Relaxed structures from a DFT study of Zr on W's site at the 1/2⟨111⟩ edge dislocation in W (Im-3m)

They can include metastable forms and reference structures, such as a clean host or a free molecule. Learned potentials proposed many of the starting structures, and made any amorphous part.

The defect in the dipole's cell (W608Zr), relaxed in PBEsol with the first 432 atoms held:
609
Lattice="39.8148 0 0 0.4843 31.2347 -2.5757 0 0 7.7272" pbc="T T T"
W 19.298 15.622 -1.289
W 0.711 15.689 -1.291
W 3.355 15.82 -1.294
W 16.659 15.759 -1.286
W 6.01 15.929 -1.294
W 14.012 15.882 -1.284
W 8.679 15.984 -1.291
W 11.351 15.967 -1.287
W 0.592 20.234 -1.29
W 3.272 20.339 -1.292
W 16.762 20.297 -1.286
W 5.967 20.417 -1.292
W 11.377 20.444 -1.288
W 14.076 20.389 -1.286
W 8.672 20.455 -1.29
W 3.152 24.807 -1.289
W 16.925 24.777 -1.291
W 5.909 24.88 -1.291
W 8.663 24.918 -1.29
W 11.415 24.911 -1.289
W 14.168 24.861 -1.289
W 40.011 29.091 -1.287
W 3.028 29.21 -1.289
W 17.08 29.177 -1.29
W 5.849 29.31 -1.29
W 14.257 29.289 -1.29
W 8.653 29.368 -1.291
W 11.45 29.361 -1.29
W 5.374 9.097 -0.057
W 7.901 9.272 -0.063
W 0.574 0.068 -0.001
W 17.627 0.074 -0.002
W 3.426 0.197 -0.001
W 14.772 0.211 -0.003
W 6.273 0.311 -0.003
W 11.928 0.324 0
W 9.102 0.365 -0.002
W 26.237 4.12 -0.001
W 29.012 4.095 0
W 31.789 4.123 0.001
W 23.455 4.192 0
W 34.573 4.195 0
W 20.657 4.295 0.002
W 37.372 4.295 -0.003
W 0.37 4.408 -0.006
W 17.84 4.415 0.005
W 3.21 4.536 -0.01
W 14.991 4.553 0.006
W 6.105 4.687 -0.01
W 12.079 4.715 -0.001
W 9.093 4.819 0
W 23.569 8.638 -0.002
W 26.292 8.576 -0.002
W 29.019 8.553 -0.001
W 31.748 8.574 0.001
W 34.474 8.634 0.002
W 20.855 8.729 0.001
W 37.193 8.722 -0.002
W 18.154 8.838 0.008
W 39.901 8.827 -0.008
W 2.76 8.949 -0.023
W 15.489 8.968 0.026
W 10.375 9.293 0.041
W 29.024 13.022 -0.001
W 31.713 13.048 0.002
W 23.664 13.137 -0.005
W 26.338 13.055 -0.004
W 34.39 13.124 0.003
W 37.052 13.234 0.002
W 21.007 13.252 -0.003
W 18.364 13.384 -0.001
W 39.701 13.363 0
W 2.523 13.502 -0.004
W 15.731 13.528 0.002
W 5.157 13.643 -0.005
W 7.801 13.742 -0.004
W 13.098 13.666 0.002
W 10.452 13.753 0
W 18.472 17.949 0.001
W 39.592 17.923 -0.003
W 2.43 18.047 -0.005
W 5.097 18.148 -0.005
W 15.82 18.071 0.002
W 7.779 18.21 -0.003
W 10.468 18.217 0
W 13.151 18.166 0.002
W 18.644 22.481 -0.005
W 2.308 22.552 -0.002
W 5.031 22.632 -0.004
W 15.933 22.578 -0.001
W 7.758 22.681 -0.003
W 10.486 22.687 -0.001
W 13.212 22.651 0
W 18.875 26.91 -0.005
W 2.158 26.983 0
W 16.072 27.02 -0.002
W 4.952 27.076 -0.002
W 7.733 27.134 -0.003
W 10.508 27.145 -0.002
W 13.285 27.104 -0.001
W 38.972 31.217 -0.001
W 12.895 9.13 0.063
W 7.845 6.914 1.249
W 22.458 2.027 1.288
W 36.509 2.071 1.286
W 19.623 2.152 1.289
W 39.346 2.193 1.285
W 2.385 2.325 1.284
W 16.77 2.29 1.288
W 13.895 2.44 1.286
W 5.261 2.468 1.286
W 8.141 2.579 1.282
W 11.014 2.568 1.288
W 28.098 6.325 1.287
W 30.85 6.332 1.288
W 22.591 6.436 1.289
W 25.346 6.362 1.287
W 33.605 6.383 1.288
W 19.829 6.534 1.292
W 36.365 6.465 1.286
W 17.058 6.646 1.3
W 39.13 6.564 1.281
W 2.091 6.674 1.271
W 4.908 6.789 1.259
W 14.248 6.765 1.31
W 11.331 6.902 1.325
W 25.418 10.831 1.284
W 28.12 10.79 1.286
W 30.826 10.796 1.288
W 33.528 10.847 1.29
W 22.728 10.913 1.284
W 36.219 10.936 1.29
W 20.054 11.022 1.287
W 38.894 11.047 1.287
W 17.401 11.149 1.293
W 1.731 11.175 1.279
W 4.355 11.326 1.27
W 14.775 11.3 1.302
W 6.958 11.479 1.267
W 9.565 11.543 1.288
W 12.173 11.461 1.306
W 22.818 15.442 1.283
W 36.124 15.464 1.291
W 20.178 15.576 1.285
W 38.766 15.598 1.287
W 1.592 15.734 1.284
W 17.539 15.714 1.289
W 14.896 15.844 1.292
W 4.239 15.86 1.281
W 12.24 15.945 1.29
W 6.899 15.955 1.283
W 9.57 15.986 1.287
W 1.483 20.271 1.284
W 17.653 20.261 1.288
W 4.169 20.369 1.283
W 6.868 20.435 1.285
W 12.278 20.431 1.289
W 14.973 20.361 1.29
W 9.574 20.457 1.287
W 1.309 24.746 1.289
W 17.845 24.745 1.283
W 4.072 24.835 1.286
W 15.086 24.836 1.286
W 6.828 24.898 1.285
W 9.58 24.921 1.286
W 12.332 24.899 1.287
W 1.141 29.131 1.288
W 18.025 29.135 1.285
W 3.97 29.246 1.286
W 6.786 29.336 1.285
W 12.383 29.343 1.285
W 15.196 29.255 1.286
W 9.586 29.374 1.285
W 3.644 8.994 2.544
W 6.228 9.16 2.504
W 8.746 9.3 2.54
W 18.579 0.028 2.575
W 1.525 0.112 2.575
W 4.377 0.238 2.574
W 15.724 0.166 2.573
W 7.218 0.338 2.571
W 12.874 0.291 2.574
W 10.042 0.362 2.574
W 27.163 4.106 2.575
W 29.937 4.099 2.576
W 32.716 4.143 2.576
W 24.384 4.164 2.575
W 35.505 4.226 2.575
W 21.591 4.258 2.577
W 38.308 4.331 2.572
W 1.313 4.449 2.568
W 18.781 4.373 2.579
W 15.946 4.505 2.583
W 4.167 4.583 2.566
W 7.089 4.737 2.574
W 13.058 4.661 2.581
W 10.076 4.81 2.566
W 24.476 8.614 2.573
W 27.2 8.563 2.574
W 29.928 8.555 2.576
W 32.656 8.59 2.577
W 21.758 8.696 2.575
W 35.381 8.661 2.577
W 19.052 8.8 2.581
W 38.098 8.755 2.572
W 0.982 8.865 2.564
W 16.375 8.921 2.593
W 13.754 9.07 2.625
W 11.222 9.255 2.642
W 27.232 13.038 2.573
W 29.921 13.024 2.576
W 24.554 13.105 2.571
W 32.607 13.068 2.578
W 21.891 13.211 2.572
W 35.28 13.158 2.579
W 19.244 13.339 2.574
W 37.936 13.276 2.577
W 0.766 13.408 2.574
W 16.608 13.479 2.577
W 3.401 13.55 2.571
W 13.976 13.623 2.578
W 6.037 13.683 2.571
W 11.336 13.732 2.577
W 8.685 13.758 2.573
W 19.353 17.905 2.576
W 0.66 17.966 2.572
W 16.705 18.033 2.577
W 3.317 18.084 2.57
W 14.043 18.138 2.578
W 5.99 18.174 2.571
W 8.675 18.219 2.573
W 11.364 18.205 2.576
W 0.498 22.487 2.577
W 16.838 22.548 2.574
W 3.215 22.581 2.572
W 14.12 22.63 2.576
W 5.939 22.653 2.572
W 8.667 22.688 2.573
W 11.395 22.68 2.575
W 40.102 26.911 2.577
W 3.09 27.016 2.574
W 17.005 26.986 2.572
W 5.88 27.1 2.573
W 8.658 27.144 2.573
W 11.433 27.137 2.574
W 14.212 27.08 2.574
W 20.015 31.216 2.575
W 3.022 6.712 3.841
W 5.87 6.835 3.829
W 5.223 11.382 3.842
W 7.826 11.514 3.846
W 20.57 2.109 3.864
W 37.454 2.111 3.861
W 0.48 2.236 3.86
W 17.724 2.243 3.864
W 3.342 2.372 3.86
W 14.856 2.39 3.862
W 6.223 2.512 3.862
W 11.973 2.532 3.86
W 9.099 2.584 3.859
W 26.263 6.345 3.862
W 29.015 6.322 3.863
W 31.768 6.345 3.864
W 23.51 6.408 3.863
W 34.524 6.407 3.863
W 20.75 6.499 3.866
W 37.286 6.497 3.86
W 0.238 6.599 3.854
W 17.984 6.607 3.872
W 15.193 6.724 3.884
W 8.96 6.919 3.85
W 12.319 6.864 3.899
W 26.318 10.813 3.861
W 29.022 10.786 3.862
W 31.728 10.808 3.864
W 23.624 10.882 3.859
W 34.427 10.874 3.866
W 20.943 10.983 3.861
W 37.113 10.971 3.865
W 18.283 11.105 3.866
W 39.78 11.088 3.86
W 2.609 11.222 3.852
W 15.648 11.246 3.874
W 13.041 11.413 3.883
W 10.437 11.53 3.874
W 21.058 15.53 3.86
W 37.005 15.508 3.865
W 39.646 15.643 3.862
W 18.419 15.668 3.863
W 2.473 15.778 3.858
W 15.778 15.802 3.867
W 5.124 15.897 3.857
W 13.127 15.916 3.867
W 7.788 15.974 3.86
W 10.46 15.981 3.864
W 18.542 20.222 3.863
W 2.377 20.306 3.859
W 15.868 20.331 3.865
W 5.068 20.395 3.859
W 7.77 20.447 3.861
W 13.178 20.412 3.865
W 10.476 20.453 3.863
W 2.231 24.778 3.863
W 16.005 24.808 3.861
W 4.99 24.859 3.861
W 7.746 24.911 3.861
W 10.498 24.919 3.862
W 13.25 24.882 3.862
W 18.971 29.092 3.86
W 2.086 29.171 3.863
W 16.137 29.217 3.861
W 4.91 29.28 3.861
W 13.319 29.319 3.861
W 7.72 29.356 3.861
W 10.518 29.371 3.861
W 16.676 0.12 5.149
W 5.325 0.277 5.149
W 13.822 0.253 5.149
W 8.161 0.356 5.148
W 36.438 4.259 5.149
W 39.246 4.369 5.146
W 2.259 4.491 5.142
W 5.133 4.634 5.141
W 11.078 4.768 5.137
W 25.384 8.593 5.149
W 39.001 8.79 5.146
W 1.873 8.905 5.135
W 4.513 9.043 5.108
W 7.064 9.223 5.073
W 28.128 13.027 5.149
W 25.445 13.078 5.147
W 22.777 13.173 5.147
W 20.125 13.295 5.148
W 1.645 13.455 5.149
W 4.278 13.598 5.146
W 6.918 13.717 5.147
W 38.711 17.879 5.149
W 1.544 18.008 5.147
W 4.206 18.118 5.146
W 6.884 18.195 5.147
W 17.742 22.515 5.148
W 4.122 22.608 5.147
W 6.848 22.669 5.148
W 17.939 26.949 5.147
W 6.806 27.119 5.148
W 9.583 27.148 5.149
W 15.141 27.052 5.149
W 39.438 0.025 5.15
W 2.475 0.155 5.151
W 10.984 0.347 5.151
W 25.311 4.14 5.151
W 28.088 4.098 5.151
W 30.863 4.108 5.152
W 22.524 4.224 5.152
W 33.644 4.167 5.151
W 19.72 4.334 5.154
W 16.896 4.459 5.158
W 14.028 4.606 5.156
W 8.095 4.783 5.159
W 28.11 8.556 5.15
W 30.838 8.562 5.152
W 33.565 8.611 5.153
W 22.663 8.666 5.15
W 36.287 8.69 5.151
W 19.952 8.763 5.154
W 17.263 8.878 5.163
W 14.616 9.017 5.187
W 12.057 9.2 5.225
W 9.556 9.3 5.156
W 30.817 13.033 5.152
W 33.499 13.094 5.154
W 36.167 13.195 5.154
W 38.819 13.319 5.152
W 17.486 13.431 5.151
W 14.854 13.577 5.154
W 12.218 13.703 5.154
W 9.568 13.762 5.15
W 20.233 17.86 5.15
W 17.589 17.992 5.153
W 14.932 18.106 5.154
W 9.572 18.221 5.15
W 12.259 18.189 5.153
W 1.403 22.52 5.151
W 15.027 22.606 5.151
W 9.577 22.69 5.15
W 12.304 22.668 5.151
W 1.223 26.947 5.152
W 4.022 27.047 5.15
W 12.358 27.123 5.15
W 20.968 31.17 5.151
W 38.021 31.173 5.15
W 35.567 2.032 6.438
W 21.515 2.067 6.44
W 18.675 2.197 6.44
W 38.399 2.151 6.436
W 1.431 2.28 6.436
W 15.814 2.339 6.439
W 4.301 2.42 6.437
W 12.933 2.49 6.436
W 7.182 2.55 6.436
W 10.057 2.582 6.439
W 27.181 6.332 6.438
W 29.933 6.325 6.439
W 24.428 6.383 6.439
W 32.686 6.362 6.44
W 35.444 6.435 6.438
W 21.671 6.467 6.441
W 38.208 6.53 6.435
W 1.163 6.636 6.426
W 18.907 6.569 6.446
W 3.961 6.749 6.413
W 6.849 6.882 6.393
W 27.219 10.799 6.437
W 29.924 10.788 6.439
W 32.629 10.825 6.441
W 21.835 10.947 6.436
W 24.52 10.855 6.435
W 35.324 10.903 6.442
W 38.005 11.008 6.439
W 0.849 11.131 6.433
W 19.167 11.063 6.44
W 16.523 11.196 6.447
W 3.483 11.273 6.424
W 6.089 11.435 6.417
W 8.694 11.537 6.429
W 21.938 15.485 6.435
W 37.886 15.553 6.44
W 16.128 6.685 6.456
W 13.293 6.811 6.466
W 10.273 6.922 6.451
W 13.906 11.357 6.457
W 11.304 11.501 6.455
W 28.207 24.301 -1.374
W 27.289 19.732 -1.308
W 29.909 19.681 -1.285
W 32.516 19.796 -1.268
W 24.695 19.897 -1.305
W 22.075 20.049 -1.297
W 35.12 19.965 -1.275
W 37.751 20.11 -1.284
W 19.431 20.181 -1.29
W 25.269 24.444 -1.317
W 34.645 24.492 -1.268
W 22.456 24.559 -1.304
W 37.436 24.606 -1.277
W 0.389 24.712 -1.285
W 19.686 24.673 -1.297
W 28.525 28.663 -1.295
W 31.41 28.684 -1.282
W 25.647 28.769 -1.291
W 34.297 28.824 -1.284
W 22.768 28.914 -1.292
W 19.916 29.049 -1.291
W 37.165 28.963 -1.285
W 31.767 24.362 -1.248
W 26.571 22.071 -0.064
W 26.376 17.537 -0.004
W 29.028 17.469 -0.001
W 31.683 17.514 0.001
W 34.323 17.639 0.003
W 23.743 17.671 -0.005
W 21.112 17.814 -0.001
W 36.954 17.785 0.001
W 29.07 21.853 -0.043
W 23.992 22.232 -0.034
W 34.095 22.194 0.038
W 36.728 22.336 0.014
W 21.336 22.366 -0.012
W 39.413 22.451 0.004
W 27.475 26.488 -0.004
W 30.514 26.497 -0.03
W 33.47 26.609 0.011
W 24.539 26.656 -0.013
W 21.69 26.788 -0.009
W 36.34 26.752 0.009
W 39.166 26.873 0.003
W 27.608 30.899 -0.002
W 30.434 30.884 0.002
W 24.766 30.999 0.001
W 33.268 30.963 0
W 21.915 31.127 0
W 36.12 31.088 -0.001
W 31.549 22.007 0.068
W 26.217 24.396 1.25
W 25.276 1.927 1.287
W 28.079 1.874 1.288
W 30.875 1.887 1.289
W 33.685 1.963 1.289
W 25.468 15.327 1.282
W 28.134 15.258 1.285
W 30.809 15.263 1.289
W 33.475 15.342 1.293
W 28.158 19.692 1.275
W 30.786 19.698 1.301
W 25.561 19.84 1.266
W 33.382 19.854 1.308
W 22.952 20.002 1.276
W 35.993 20.017 1.298
W 20.315 20.139 1.284
W 38.633 20.153 1.289
Zr 29.499 24.262 1.291
W 32.755 24.404 1.325
W 23.389 24.522 1.266
W 35.577 24.531 1.308
W 20.607 24.636 1.277
W 38.36 24.643 1.295
W 26.604 28.726 1.282
W 29.49 28.663 1.289
W 32.377 28.731 1.295
W 23.727 28.865 1.284
W 35.254 28.871 1.291
W 20.865 29.004 1.284
W 38.116 29.007 1.29
W 27.392 21.998 2.508
W 24.851 22.181 2.534
W 27.26 17.506 2.573
W 29.914 17.471 2.576
W 32.567 17.549 2.578
W 24.62 17.623 2.57
W 35.2 17.688 2.579
W 21.989 17.767 2.573
W 37.833 17.832 2.575
W 29.868 21.855 2.628
W 32.369 22.085 2.637
W 34.956 22.245 2.606
W 22.224 22.324 2.558
W 19.544 22.443 2.569
W 37.618 22.376 2.585
W 28.465 26.494 2.609
W 31.503 26.494 2.582
W 25.507 26.6 2.565
W 22.635 26.745 2.564
W 34.436 26.664 2.589
W 37.284 26.794 2.582
W 19.81 26.871 2.57
W 28.551 30.883 2.575
W 31.376 30.902 2.579
W 25.717 30.959 2.576
W 34.219 31.004 2.575
W 22.866 31.083 2.576
W 37.071 31.131 2.574
W 26.427 19.783 3.843
W 23.824 19.95 3.849
W 27.208 24.356 3.824
W 24.323 24.483 3.842
W 21.53 24.598 3.85
W 26.211 1.903 3.864
W 29.01 1.87 3.864
W 31.809 1.906 3.864
W 23.398 1.992 3.863
W 34.624 1.995 3.864
W 26.354 15.297 3.858
W 29.026 15.25 3.862
W 31.699 15.283 3.867
W 23.7 15.401 3.857
W 34.36 15.379 3.868
W 29.035 19.679 3.861
W 31.655 19.742 3.884
W 34.249 19.913 3.879
W 21.197 20.095 3.857
W 36.871 20.065 3.87
W 39.519 20.194 3.863
W 33.7 24.452 3.892
W 36.51 24.567 3.878
W 18.764 24.709 3.858
W 39.282 24.678 3.869
W 27.57 28.679 3.859
W 30.455 28.665 3.873
W 24.684 28.817 3.86
W 33.334 28.775 3.867
W 36.213 28.919 3.867
W 21.816 28.959 3.86
W 39.064 29.049 3.865
W 30.775 24.303 3.952
W 25.497 17.577 5.146
W 22.867 17.719 5.148
W 28.232 21.94 5.091
W 25.712 22.125 5.097
W 23.109 22.279 5.129
W 20.442 22.404 5.142
W 26.474 26.551 5.146
W 23.586 26.701 5.14
W 20.748 26.83 5.144
W 28.143 17.481 5.15
W 30.8 17.486 5.152
W 33.446 17.591 5.155
W 36.077 17.738 5.153
W 30.708 21.948 5.218
W 33.232 22.139 5.201
W 35.842 22.292 5.17
W 38.513 22.415 5.158
W 29.489 26.411 5.153
W 32.502 26.559 5.158
W 35.39 26.709 5.161
W 38.227 26.834 5.156
W 26.661 30.93 5.151
W 29.492 30.874 5.152
W 32.323 30.934 5.153
W 23.817 31.039 5.152
W 35.169 31.045 5.151
W 27.146 1.885 6.44
W 29.941 1.875 6.44
W 32.745 1.931 6.44
W 24.336 1.959 6.438
W 27.244 15.274 6.435
W 29.917 15.252 6.44
W 32.588 15.309 6.443
W 24.583 15.362 6.433
W 35.243 15.42 6.444
